Relaxed structures: Pnma NiSi(111) on Pnma TiB(001)

3 cells of NiSi(111) on 6 of TiB(001), with [1-10] along [010]; the film is strained by +1.0% and −3.0% in the plane and +1.0% along its normal. The learned potential PET-MAD placed the film on the substrate, for up to three pairs of terminations. DFT then relaxed up to 6 Å on each side of the interface, with the rest of the substrate held and the rest of the film rigid, and the same atoms of each slab alone.

The interface (72 B, 60 Ni, 60 Si and 72 Ti atoms), relaxed in r2SCAN+rVV10:
264
Lattice="6.0944 0 0 0 18.302 0 0 0 38.4" pbc="T T F"
Ti 2.284 1.151 6.654
Ti 5.332 1.151 6.654
Ti 2.284 7.251 6.654
Ti 5.332 7.251 6.654
Ti 2.284 13.352 6.654
Ti 5.332 13.352 6.654
B 0.76 2.709 6.787
B 3.807 2.709 6.787
B 0.76 8.81 6.787
B 3.807 8.81 6.787
B 0.76 14.91 6.787
B 3.807 14.91 6.787
Ti 2.285 4.114 7.644
Ti 5.332 4.114 7.644
Ti 2.285 10.215 7.644
Ti 5.332 10.215 7.644
Ti 2.285 16.315 7.644
Ti 5.332 16.315 7.644
B 0.761 5.915 7.9
B 3.808 5.915 7.9
B 0.761 12.015 7.9
B 3.808 12.015 7.9
B 0.761 18.116 7.9
B 3.808 18.116 7.9
B 2.284 0.15 8.754
B 5.332 0.15 8.754
B 2.284 6.251 8.754
B 5.332 6.251 8.754
B 2.284 12.351 8.754
B 5.332 12.351 8.754
Ti 0.76 1.946 8.919
Ti 3.808 1.946 8.919
Ti 0.76 8.047 8.919
Ti 3.808 8.047 8.919
Ti 0.76 14.147 8.919
Ti 3.808 14.147 8.919
Ti 0.761 4.99 10.025
Ti 3.808 4.99 10.025
Ti 0.761 11.091 10.025
Ti 3.808 11.091 10.025
Ti 0.761 17.192 10.025
Ti 3.808 17.192 10.025
B 2.284 3.22 10.155
B 5.332 3.22 10.155
B 2.284 9.321 10.155
B 5.332 9.321 10.155
B 2.284 15.421 10.155
B 5.332 15.421 10.155
B 0.76 2.865 11.061
B 3.808 2.865 11.061
B 0.76 8.966 11.061
B 3.808 8.966 11.061
B 0.76 15.066 11.061
B 3.808 15.066 11.061
Ti 2.285 1.068 11.164
Ti 5.332 1.068 11.164
Ti 2.285 7.169 11.164
Ti 5.332 7.169 11.164
Ti 2.285 13.269 11.164
Ti 5.332 13.269 11.164
Ti 2.285 4.133 12.309
Ti 5.333 4.133 12.309
Ti 2.285 10.234 12.309
Ti 5.333 10.234 12.309
Ti 2.285 16.335 12.309
Ti 5.333 16.335 12.309
B 0.762 5.917 12.411
B 3.809 5.917 12.411
B 0.762 12.018 12.411
B 3.809 12.018 12.411
B 0.762 18.118 12.411
B 3.809 18.118 12.411
B 2.285 0.184 13.321
B 5.333 0.184 13.321
B 2.285 6.285 13.321
B 5.333 6.285 13.321
B 2.285 12.385 13.321
B 5.333 12.385 13.321
Ti 0.762 1.967 13.423
Ti 3.809 1.967 13.423
Ti 0.762 8.068 13.423
Ti 3.809 8.068 13.423
Ti 0.762 14.168 13.423
Ti 3.809 14.168 13.423
Ti 0.756 5.018 14.582
Ti 3.808 5.018 14.581
Ti 0.781 11.133 14.604
Ti 3.82 11.132 14.607
Ti 0.748 17.224 14.582
Ti 3.802 17.225 14.582
B 2.273 3.239 14.674
B 5.321 3.232 14.667
B 2.302 9.334 14.686
B 5.346 9.342 14.691
B 2.281 15.421 14.664
B 5.329 15.43 14.684
B 0.739 2.865 15.584
B 3.79 2.865 15.583
B 0.785 8.967 15.598
B 3.828 8.965 15.598
B 0.755 15.08 15.583
B 3.81 15.079 15.578
Ti 2.257 1.109 15.682
Ti 5.296 1.099 15.662
Ti 2.296 7.191 15.68
Ti 5.345 7.202 15.699
Ti 2.309 13.318 15.744
Ti 5.354 13.317 15.735
Ti 5.31 4.123 16.83
Ti 2.253 16.385 16.769
Ti 2.266 4.089 16.856
B 0.764 5.903 16.912
B 3.82 5.9 16.929
Ti 2.321 10.23 16.859
Ti 5.389 10.185 16.888
Ti 5.3 16.307 16.879
B 0.706 18.122 16.93
B 3.759 18.14 16.926
B 0.819 12.035 16.995
B 3.856 12.024 16.971
B 5.273 0.172 17.742
B 2.202 0.21 17.802
B 2.305 6.224 17.755
B 5.342 6.261 17.823
B 5.399 12.334 17.805
B 2.347 12.377 17.9
Ti 0.666 1.946 17.995
Ti 3.743 1.951 18.029
Ti 0.82 8.012 18.03
Ti 3.831 7.986 18.061
Ti 0.775 14.14 18.241
Ti 3.856 14.132 18.216
B 2.301 15.67 18.687
B 5.268 3.352 18.905
B 2.394 9.416 18.957
Ti 3.768 4.998 19.084
Ti 0.81 5.067 19.067
Ti 0.824 11.09 19.108
Ti 3.943 11.092 19.077
B 5.249 15.634 19.068
Ti 0.676 17.217 19.13
Ti 3.739 17.39 19.114
B 2.165 3.169 19.381
B 5.419 9.216 19.381
Ni 2.043 1.031 19.854
Ni 5.287 6.969 19.975
Ni 2.632 12.87 20.133
Ni 0.308 2.945 20.466
Ni 3.733 9.033 20.536
Ni 2.103 15.353 20.511
Si 1.372 8.791 20.603
Si 4.027 2.723 20.674
Si 5.996 14.841 20.787
Si 5.78 0.144 21.161
Ni 2.246 4.311 21.213
Ni 4.466 16.46 21.202
Si 3.433 6.261 21.305
Ni 5.815 10.314 21.27
Si 5.923 5.033 21.43
Si 2.164 17.399 21.374
Ni 5.158 12.79 21.463
Ni 1.151 6.81 21.64
Si 3.616 11.13 21.589
Si 1.205 11.966 21.561
Ni 3.585 0.717 21.682
Si 3.578 14.327 21.788
Si 1.737 2.092 21.944
Si 5.356 8.176 21.943
Ni 1.28 14.037 22.491
Ni 5.488 1.891 22.569
Ni 0.419 16.518 22.594
Ni 4.255 4.292 22.725
Ni 3.107 7.988 22.677
Ni 2.039 10.329 22.931
Si 2.002 4.106 23.513
Si 4.165 16.299 23.458
Si 5.93 10.114 23.58
Ni 0.141 5.501 23.752
Ni 4.241 11.641 23.791
Si 5.636 13.391 23.816
Ni 2.333 17.739 23.751
Si 0.045 0.084 23.905
Si 3.716 1.221 23.913
Si 3.941 6.203 23.944
Si 1.469 7.247 23.953
Si 1.98 12.363 23.974
Ni 3.39 14.122 24.098
Ni 1.365 1.917 24.167
Ni 5.301 7.958 24.194
Si 5.639 3.364 24.335
Si 1.634 15.585 24.286
Si 3.569 9.481 24.38
Ni 5.467 15.327 25.048
Ni 3.393 3.154 25.07
Ni 1.317 9.22 25.082
Ni 0.284 11.662 25.333
Ni 4.39 17.753 25.302
Ni 2.293 5.533 25.357
Si 0.063 5.309 26.056
Si 4.125 11.409 26.056
Si 2.094 17.51 26.056
Ni 0.319 0.667 26.276
Ni 4.382 6.767 26.276
Ni 2.35 12.868 26.276
Si 1.691 2.414 26.428
Si 5.754 8.515 26.428
Si 3.722 14.616 26.428
Si 4.137 1.413 26.488
Si 2.106 7.513 26.488
Si 0.074 13.614 26.488
Ni 5.508 3.162 26.639
Ni 3.476 9.263 26.639
Ni 1.445 15.363 26.639
Si 3.731 4.62 26.858
Si 1.7 10.721 26.858
Si 5.763 16.822 26.858
Ni 1.484 4.381 27.574
Ni 5.547 10.482 27.574
Ni 3.516 16.582 27.574
Ni 2.433 0.704 27.831
Ni 0.401 6.804 27.831
Ni 4.464 12.905 27.831
Si 0.176 0.506 28.57
Si 4.239 6.606 28.57
Si 2.207 12.707 28.57
Ni 4.511 1.958 28.735
Ni 2.479 8.059 28.735
Ni 0.448 14.159 28.735
Si 5.867 3.733 28.941
Si 3.835 9.834 28.941
Si 1.804 15.935 28.941
Si 2.221 2.636 29.041
Si 0.189 8.737 29.041
Si 4.252 14.837 29.041
Ni 3.58 4.433 29.134
Ni 1.549 10.534 29.134
Ni 5.612 16.634 29.134
Si 1.815 5.913 29.361
Si 5.878 12.014 29.361
Si 3.847 18.115 29.361
Ni 5.62 5.694 30.086
Ni 3.589 11.795 30.086
Ni 1.557 17.895 30.086
Ni 0.457 2.004 30.399
Ni 4.52 8.105 30.399
Ni 2.488 14.206 30.399
Si 4.355 1.89 31.096
Si 2.324 7.991 31.096
Si 0.292 14.091 31.096
Ni 2.473 3.243 31.271
Ni 0.442 9.344 31.271
Ni 4.505 15.444 31.271
Si 3.966 4.882 31.505
Si 1.934 10.983 31.505
Si 5.997 17.084 31.505
Si 0.224 3.985 31.559
Ni 1.765 5.712 31.576
Si 4.286 10.086 31.559
Ni 5.828 11.812 31.576
Si 2.255 16.187 31.559
Ni 3.796 17.913 31.576
Si 2.098 1.088 31.798
Si 0.067 7.189 31.798
Si 4.129 13.289 31.798

The strained slab of Pnma NiSi(111) alone (60 Ni and 60 Si atoms), relaxed in r2SCAN+rVV10:
120
Lattice="6.0944 0 0 0 18.302 0 0 0 25.6" pbc="T T F"
Ni 1.113 0.807 7.045
Ni 5.178 6.906 7.046
Ni 3.146 13.008 7.046
Ni 5.968 3.005 7.373
Ni 3.937 9.107 7.37
Ni 1.905 15.205 7.372
Si 3.769 2.818 7.737
Si 1.738 8.921 7.736
Si 5.8 15.021 7.736
Si 5.467 -0.002 8.08
Si 5.929 5.088 8.077
Si 3.435 6.099 8.078
Si 3.897 11.19 8.078
Si 1.405 12.201 8.08
Si 1.863 17.29 8.076
Ni 2.045 4.343 8.152
Ni 0.013 10.446 8.151
Ni 4.075 16.545 8.152
Ni 3.285 0.691 8.452
Ni 1.254 6.794 8.451
Ni 5.317 12.894 8.452
Si 1.515 2.188 8.678
Si 5.58 8.292 8.676
Si 3.547 14.39 8.678
Ni 5.277 1.902 9.41
Ni 3.247 8.003 9.409
Ni 1.214 14.104 9.411
Ni 4.261 4.332 9.54
Ni 2.229 10.433 9.541
Ni 0.197 16.534 9.541
Si 2.001 4.096 10.361
Si 6.063 10.198 10.36
Si 4.031 16.298 10.361
Ni 0.199 5.523 10.537
Ni 4.26 11.625 10.539
Ni 2.229 17.725 10.538
Si 6.042 0.152 10.735
Si 3.575 1.208 10.697
Si 4.011 6.253 10.735
Si 1.544 7.308 10.696
Si 1.979 12.354 10.736
Si 5.606 13.409 10.697
Ni 1.314 1.922 10.937
Ni 5.378 8.023 10.934
Ni 3.345 14.124 10.936
Si 5.632 3.403 11.134
Si 3.6 9.504 11.134
Si 1.568 15.605 11.134
Ni 3.385 3.164 11.876
Ni 1.353 9.265 11.875
Ni 5.417 15.366 11.876
Ni 2.311 5.586 12.135
Ni 0.279 11.686 12.135
Ni 4.342 17.787 12.135
Si 0.056 5.342 12.851
Si 4.118 11.442 12.851
Si 2.087 17.543 12.851
Ni 0.312 0.7 13.071
Ni 4.375 6.8 13.071
Ni 2.343 12.901 13.071
Si 1.684 2.447 13.222
Si 5.747 8.548 13.222
Si 3.715 14.649 13.222
Si 4.13 1.446 13.282
Si 2.099 7.546 13.282
Si 0.067 13.647 13.282
Ni 5.501 3.195 13.433
Ni 3.469 9.296 13.433
Ni 1.438 15.396 13.433
Si 3.724 4.653 13.652
Si 1.693 10.754 13.652
Si 5.756 16.855 13.652
Ni 1.477 4.414 14.369
Ni 5.54 10.515 14.369
Ni 3.509 16.616 14.369
Ni 2.425 0.737 14.625
Ni 0.394 6.837 14.625
Ni 4.457 12.938 14.625
Si 0.169 0.539 15.364
Si 4.232 6.639 15.364
Si 2.2 12.74 15.364
Ni 4.504 1.991 15.53
Ni 2.472 8.092 15.53
Ni 0.441 14.193 15.53
Si 5.86 3.767 15.736
Si 3.828 9.867 15.736
Si 1.797 15.968 15.736
Si 2.213 2.669 15.836
Si 0.182 8.77 15.836
Si 4.245 14.87 15.836
Ni 3.573 4.466 15.928
Ni 1.542 10.566 15.928
Ni 5.605 16.667 15.928
Si 1.808 5.946 16.155
Si 5.871 12.047 16.155
Si 3.84 18.148 16.155
Ni 5.613 5.727 16.881
Ni 3.582 11.828 16.881
Ni 1.55 17.928 16.881
Ni 0.45 2.037 17.193
Ni 4.513 8.138 17.193
Ni 2.481 14.239 17.193
Si 4.348 1.923 17.89
Si 2.317 8.024 17.89
Si 0.285 14.124 17.89
Ni 2.466 3.276 18.066
Ni 0.434 9.377 18.066
Ni 4.497 15.477 18.066
Si 3.959 4.915 18.299
Si 1.927 11.016 18.299
Si 5.99 17.117 18.299
Si 0.216 4.018 18.353
Ni 1.758 5.745 18.37
Si 4.279 10.119 18.353
Ni 5.821 11.845 18.37
Si 2.248 16.22 18.353
Ni 3.789 17.946 18.37
Si 2.091 1.121 18.593
Si 0.059 7.221 18.593
Si 4.122 13.322 18.593

The interface (72 B, 60 Ni, 60 Si and 72 Ti atoms), relaxed in r2SCAN+rVV10:
264
Lattice="6.0944 0 0 0 18.302 0 0 0 38.4" pbc="T T F"
Ti 2.284 1.151 6.689
Ti 5.332 1.151 6.689
Ti 2.284 7.251 6.689
Ti 5.332 7.251 6.689
Ti 2.284 13.352 6.689
Ti 5.332 13.352 6.689
B 0.76 2.709 6.821
B 3.807 2.709 6.821
B 0.76 8.81 6.821
B 3.807 8.81 6.821
B 0.76 14.91 6.821
B 3.807 14.91 6.821
Ti 2.285 4.114 7.678
Ti 5.332 4.114 7.678
Ti 2.285 10.215 7.678
Ti 5.332 10.215 7.678
Ti 2.285 16.315 7.678
Ti 5.332 16.315 7.678
B 0.761 5.915 7.935
B 3.808 5.915 7.935
B 0.761 12.015 7.935
B 3.808 12.015 7.935
B 0.761 18.116 7.935
B 3.808 18.116 7.935
B 2.284 0.15 8.788
B 5.332 0.15 8.788
B 2.284 6.251 8.788
B 5.332 6.251 8.788
B 2.284 12.351 8.788
B 5.332 12.351 8.788
Ti 0.76 1.946 8.953
Ti 3.808 1.946 8.953
Ti 0.76 8.047 8.953
Ti 3.808 8.047 8.953
Ti 0.76 14.147 8.953
Ti 3.808 14.147 8.953
Ti 0.761 4.99 10.059
Ti 3.808 4.99 10.059
Ti 0.761 11.091 10.059
Ti 3.808 11.091 10.059
Ti 0.761 17.192 10.059
Ti 3.808 17.192 10.059
B 2.284 3.22 10.189
B 5.332 3.22 10.189
B 2.284 9.321 10.189
B 5.332 9.321 10.189
B 2.284 15.421 10.189
B 5.332 15.421 10.189
B 0.76 2.865 11.096
B 3.808 2.865 11.096
B 0.76 8.966 11.096
B 3.808 8.966 11.096
B 0.76 15.066 11.096
B 3.808 15.066 11.096
Ti 2.285 1.068 11.198
Ti 5.332 1.068 11.198
Ti 2.285 7.169 11.198
Ti 5.332 7.169 11.198
Ti 2.285 13.269 11.198
Ti 5.332 13.269 11.198
Ti 2.285 4.133 12.344
Ti 5.333 4.133 12.344
Ti 2.285 10.234 12.344
Ti 5.333 10.234 12.344
Ti 2.285 16.335 12.344
Ti 5.333 16.335 12.344
B 0.762 5.917 12.445
B 3.809 5.917 12.445
B 0.762 12.018 12.445
B 3.809 12.018 12.445
B 0.762 18.118 12.445
B 3.809 18.118 12.445
B 2.285 0.184 13.356
B 5.333 0.184 13.356
B 2.285 6.285 13.356
B 5.333 6.285 13.356
B 2.285 12.385 13.356
B 5.333 12.385 13.356
Ti 0.762 1.967 13.457
Ti 3.809 1.967 13.457
Ti 0.762 8.068 13.457
Ti 3.809 8.068 13.457
Ti 0.762 14.168 13.457
Ti 3.809 14.168 13.457
Ti 0.781 5.022 14.631
Ti 3.818 5.02 14.631
Ti 0.748 11.112 14.618
Ti 3.795 11.112 14.62
Ti 0.751 17.22 14.616
Ti 3.806 17.217 14.612
B 2.297 3.235 14.721
B 5.348 3.232 14.713
B 2.277 9.322 14.737
B 5.324 9.326 14.741
B 2.271 15.45 14.703
B 5.316 15.45 14.7
B 0.782 2.859 15.627
B 3.825 2.86 15.622
B 0.75 8.963 15.643
B 3.8 8.965 15.646
B 0.737 15.078 15.607
B 3.784 15.073 15.615
Ti 2.287 1.084 15.712
Ti 5.341 1.087 15.721
Ti 2.244 13.317 15.681
Ti 5.289 13.313 15.673
Ti 2.303 7.2 15.79
Ti 5.351 7.194 15.774
Ti 2.337 4.113 16.913
Ti 5.37 4.087 16.899
Ti 2.237 10.225 16.907
Ti 5.29 10.214 16.932
B 0.7 12.04 16.905
B 3.742 12.037 16.915
Ti 2.257 16.28 16.912
Ti 5.314 16.316 16.889
B 0.822 5.914 17.039
B 3.861 5.909 17.025
B 0.762 18.087 16.978
B 3.812 18.086 16.954
B 5.256 12.39 17.737
B 2.296 0.11 17.798
B 5.393 6.214 17.838
B 2.197 12.433 17.777
B 5.337 0.141 17.865
B 2.371 6.256 17.937
Ti 0.656 14.207 17.944
Ti 0.814 1.895 18.032
Ti 3.806 1.915 17.954
Ti 3.738 14.139 18.01
Ti 0.729 8.034 18.236
Ti 3.838 8.112 18.161
B 5.398 3.128 19.017
Ti 0.672 11.291 19.05
B 2.316 3.205 19.098
Ti 0.859 4.888 19.13
B 2.187 9.56 19.115
Ti 3.678 11.258 19.067
B 5.205 15.453 19.107
Ti 3.795 17.201 19.105
Ti 3.958 4.897 19.177
B 5.301 9.579 19.178
B 2.256 15.404 19.176
Ti 0.734 17.168 19.161
Ni 1.873 13.279 19.809
Ni 5.197 1.057 19.86
Ni 2.712 7.011 19.994
Si 2.779 1.003 20.209
Si 5.494 13.246 20.163
Ni 0.997 2.432 20.733
Ni 3.684 14.625 20.672
Si 0.697 6.882 20.814
Ni 5.183 8.338 20.783
Si 3.178 9.215 20.841
Si 0.765 9.786 20.902
Si 4.818 3.101 20.955
Si 1.264 15.155 20.967
Si 2.515 3.988 21.097
Ni 4.784 10.837 21.145
Si 5.122 16.274 21.072
Ni 2.41 17.102 21.23
Si 0.594 0.226 21.385
Si 4.416 6.275 21.371
Si 3.038 12.312 21.405
Ni 0.073 4.84 21.481
Ni 0.722 12.016 21.931
Ni 4.496 18.167 22.058
Ni 2.312 5.928 22.232
Ni 5.61 14.446 22.341
Ni 3.325 2.199 22.382
Ni 1.572 8.357 22.397
Si 3.351 14.293 23.027
Si 1.128 2.062 23.097
Si 5.322 8.116 23.071
Ni 3.62 9.625 23.322
Ni 1.523 15.682 23.308
Ni 5.435 3.456 23.367
Si 5.028 11.421 23.382
Si 1.342 10.336 23.497
Si 2.85 17.485 23.47
Si 3.188 4.175 23.564
Si 0.733 5.204 23.632
Ni 4.6 5.928 23.65
Ni 2.698 12.116 23.647
Si 5.315 16.403 23.564
Ni 0.559 18.19 23.659
Si 4.826 1.312 23.887
Si 2.928 7.454 23.937
Si 0.884 13.5 23.871
Ni 2.595 1.126 24.631
Ni 0.618 7.232 24.628
Ni 4.714 13.329 24.614
Ni 1.53 3.503 24.942
Ni 5.676 9.665 24.851
Ni 3.598 15.742 24.891
Si 5.408 3.298 25.617
Si 3.376 9.398 25.617
Si 1.345 15.499 25.617
Ni 3.632 4.756 25.837
Ni 1.601 10.857 25.837
Ni 5.664 16.958 25.837
Si 0.941 0.403 25.989
Si 1.356 5.503 26.049
Si 5.004 6.504 25.989
Si 5.419 11.603 26.049
Si 2.973 12.605 25.989
Si 3.388 17.704 26.049
Ni 4.758 1.151 26.2
Ni 2.727 7.252 26.2
Ni 0.695 13.352 26.2
Si 2.982 2.609 26.418
Si 0.951 8.71 26.418
Si 5.013 14.811 26.418
Ni 0.74 2.379 27.116
Ni 4.803 8.48 27.116
Ni 2.772 14.581 27.116
Ni 5.753 4.792 27.391
Ni 3.721 10.892 27.391
Ni 1.69 16.993 27.391
Si 3.5 4.567 28.125
Si 1.468 10.668 28.125
Si 5.531 16.768 28.125
Ni 1.727 6.033 28.324
Ni 5.79 12.134 28.324
Ni 3.759 18.235 28.324
Si 1.495 0.651 28.544
Si 5.127 1.704 28.493
Si 5.558 6.751 28.544
Si 3.095 7.804 28.493
Si 3.526 12.852 28.544
Si 1.064 13.905 28.493
Ni 2.849 2.424 28.722
Ni 0.818 8.525 28.722
Ni 4.881 14.626 28.722
Si 1.064 3.881 28.907
Si 5.127 9.982 28.907
Si 3.095 16.083 28.907
Ni 4.914 3.646 29.648
Ni 2.883 9.747 29.648
Ni 0.851 15.848 29.648
Ni 3.864 6.08 29.856
Ni 1.832 12.18 29.856
Ni 5.895 18.281 29.856
Si 1.642 5.859 30.688
Si 5.705 11.959 30.688
Si 3.674 18.06 30.688
Ni 1.822 1.118 30.803
Ni 5.885 7.218 30.803
Ni 3.854 13.319 30.803
Si 5.696 1.905 31.083
Ni 1.119 3.592 31.109
Si 3.665 8.005 31.083
Ni 5.182 9.693 31.109
Si 1.633 14.106 31.083
Ni 3.15 15.794 31.109
Si 3.376 2.622 31.196
Si 1.345 8.723 31.196
Si 5.408 14.824 31.196
Si 5.464 5.083 31.433
Si 3.432 11.183 31.433
Si 1.401 17.284 31.433
Ni 3.289 4.727 31.753
Ni 1.257 10.827 31.753
Ni 5.32 16.928 31.753

The strained slab of Pnma NiSi(111) alone (60 Ni and 60 Si atoms), relaxed in r2SCAN+rVV10:
120
Lattice="6.0944 0 0 0 18.302 0 0 0 25.6" pbc="T T F"
Ni 5.035 1.252 7.02
Ni 3.003 7.352 7.019
Ni 0.971 13.454 7.02
Si 2.856 0.9 7.318
Si 0.824 7.001 7.318
Si 4.887 13.101 7.318
Si 5.001 3.344 7.636
Si 2.969 9.444 7.636
Si 0.938 15.546 7.636
Ni 1.125 2.404 7.721
Si 2.646 4.082 7.707
Ni 5.188 8.504 7.721
Si 0.614 10.181 7.707
Ni 3.157 14.605 7.721
Si 4.678 16.283 7.707
Ni 0.437 4.873 8.002
Ni 4.499 10.973 8.002
Ni 2.468 17.075 8.002
Si 0.612 0.137 8.084
Si 4.675 6.237 8.084
Si 2.643 12.339 8.084
Ni 2.456 6.004 8.939
Ni 0.425 12.104 8.939
Ni 4.488 18.205 8.939
Ni 3.437 2.333 9.133
Ni 1.405 8.433 9.133
Ni 5.468 14.534 9.132
Si 1.186 2.083 9.905
Si 5.248 8.184 9.905
Si 3.217 14.284 9.905
Ni 5.501 3.538 10.091
Ni 3.47 9.639 10.091
Ni 1.438 15.74 10.091
Si 0.756 5.322 10.25
Si 4.819 11.422 10.25
Si 2.788 17.523 10.25
Si 3.215 4.267 10.308
Si 1.183 10.367 10.308
Si 5.246 16.468 10.308
Ni 4.589 6.03 10.459
Ni 2.557 12.131 10.459
Ni 0.526 18.232 10.459
Si 4.844 1.403 10.684
Si 2.812 7.503 10.684
Si 0.781 13.604 10.684
Ni 2.582 1.171 11.43
Ni 0.55 7.272 11.431
Ni 4.613 13.373 11.43
Ni 1.51 3.588 11.687
Ni 5.573 9.688 11.687
Ni 3.542 15.789 11.686
Si 5.348 3.341 12.402
Si 3.317 9.442 12.402
Si 1.285 15.543 12.402
Ni 3.573 4.8 12.622
Ni 1.542 10.9 12.622
Ni 5.604 17.001 12.622
Si 0.882 0.447 12.774
Si 1.297 5.546 12.834
Si 4.945 6.548 12.774
Si 5.36 11.647 12.834
Si 2.914 12.648 12.774
Si 3.328 17.747 12.834
Ni 4.699 1.194 12.985
Ni 2.668 7.295 12.985
Ni 0.636 13.396 12.985
Si 2.923 2.653 13.204
Si 0.891 8.753 13.204
Si 4.954 14.854 13.204
Ni 0.681 2.423 13.901
Ni 4.744 8.524 13.901
Ni 2.713 14.624 13.901
Ni 5.694 4.835 14.176
Ni 3.662 10.936 14.176
Ni 1.631 17.036 14.176
Si 3.441 4.61 14.91
Si 1.409 10.711 14.91
Si 5.472 16.812 14.91
Ni 1.668 6.077 15.109
Ni 5.731 12.178 15.109
Ni 3.7 18.278 15.109
Si 1.435 0.694 15.329
Si 5.067 1.747 15.279
Si 5.498 6.795 15.329
Si 3.036 7.848 15.279
Si 3.467 12.895 15.329
Si 1.005 13.948 15.279
Ni 2.79 2.468 15.507
Ni 0.759 8.569 15.507
Ni 4.822 14.669 15.507
Si 1.005 3.925 15.692
Si 5.068 10.025 15.692
Si 3.036 16.126 15.692
Ni 4.855 3.69 16.433
Ni 2.823 9.79 16.433
Ni 0.792 15.891 16.433
Ni 5.836 0.022 16.641
Ni 3.805 6.123 16.641
Ni 1.773 12.224 16.641
Si 1.583 5.902 17.473
Si 5.646 12.003 17.473
Si 3.615 18.103 17.473
Ni 1.763 1.161 17.588
Ni 5.826 7.262 17.588
Ni 3.795 13.363 17.588
Si 5.637 1.948 17.868
Ni 1.06 3.636 17.894
Si 3.606 8.049 17.868
Ni 5.122 9.737 17.894
Si 1.574 14.149 17.868
Ni 3.091 15.837 17.894
Si 3.317 2.666 17.981
Si 1.286 8.766 17.981
Si 5.348 14.867 17.981
Si 5.404 5.126 18.218
Si 3.373 11.227 18.218
Si 1.341 17.327 18.218
Ni 3.23 4.77 18.539
Ni 1.198 10.871 18.539
Ni 5.261 16.971 18.539
